Relaxed structures: In0.6875Al0.0625Ga0.25As/In0.625Al0.125Ga0.25As on InP(001)

Each layer is strained to the substrate's lattice, and an alloy is one quasirandom cell.

A superlattice of the two layers (6 Al, 48 As, 12 Ga and 30 In atoms), relaxed in r2SCAN:
96
Lattice="8.3226 0 0 0 8.3226 0 0 0 35.9543" pbc="T T T"
Ga 8.279 4.165 0.642
Al 4.193 4.166 0.674
In 4.197 8.318 0.704
In 8.283 8.316 0.701
As 2.07 4.171 1.986
As 6.242 4.163 2.056
As 2.077 8.306 2.239
As 6.242 8.315 2.313
In 2.075 2.158 3.69
In 6.245 2.161 3.744
In 2.075 6.155 3.741
In 6.245 6.154 3.759
As 0.012 2.186 5.303
As 4.148 2.187 5.296
As 4.168 6.132 5.342
As 8.314 6.133 5.348
In 4.179 0.019 6.791
In 8.305 0.019 6.792
Ga 4.172 4.138 6.774
Ga 8.311 4.138 6.778
As 2.081 4.154 8.104
As 6.241 4.073 8.185
As 2.079 8.318 8.33
As 6.244 0.103 8.411
In 2.08 2.152 9.784
Ga 6.243 2.16 9.777
In 2.078 6.16 9.783
In 6.241 6.178 9.781
As 4.257 2.197 11.257
As 8.228 2.197 11.266
As 0 6.136 11.362
As 4.158 6.138 11.355
In 4.173 0.03 12.767
In 8.309 0.028 12.774
Al 4.173 4.143 12.759
Ga 8.305 4.143 12.785
As 2.096 4.129 14.134
As 6.221 4.156 14.143
As 2.081 0.018 14.337
As 6.239 0.004 14.347
In 6.22 2.144 15.822
In 2.102 6.175 15.814
In 6.22 6.177 15.812
In 2.1 2.139 15.86
As 8.299 2.188 17.389
As 8.308 6.131 17.37
As 4.176 6.229 17.449
As 4.184 2.094 17.467
Ga 4.191 4.165 18.824
Ga 8.277 4.163 18.829
Al 4.196 8.321 18.811
In 8.272 8.317 18.834
As 2.075 4.164 20.104
As 2.19 8.32 20.193
As 6.23 4.171 20.28
As 6.116 8.319 20.374
In 2.115 2.113 21.708
Ga 6.2 2.116 21.714
In 2.119 6.209 21.715
Al 6.206 6.216 21.725
As 8.225 2.079 23.115
As 8.227 6.244 23.117
As 4.253 2.181 23.234
As 4.26 6.139 23.236
In 8.29 0 24.705
Ga 4.204 4.16 24.7
In 8.3 4.161 24.699
In 4.193 8.321 24.714
As 2.197 4.16 26.14
As 6.14 4.161 26.193
As 2.079 0 26.26
As 6.244 8.322 26.313
In 2.129 2.118 27.804
In 6.204 2.119 27.815
In 2.13 6.203 27.805
In 6.204 6.203 27.817
As 8.319 2.188 29.334
As 8.319 6.133 29.336
As 4.176 2.07 29.466
As 4.178 6.254 29.47
Al 4.198 0.004 30.849
In 8.286 0.001 30.796
Ga 4.191 4.16 30.803
Ga 8.289 4.159 30.786
As 2.074 4.161 32.077
As 2.17 0.001 32.207
As 6.242 4.166 32.24
As 6.158 0.003 32.374
In 2.095 2.128 33.703
Ga 6.228 2.131 33.701
In 2.095 6.195 33.703
Al 6.227 6.202 33.698
As 8.221 6.157 35.146
As 4.258 2.182 35.188
As 8.227 2.162 35.156
As 4.265 6.138 35.179
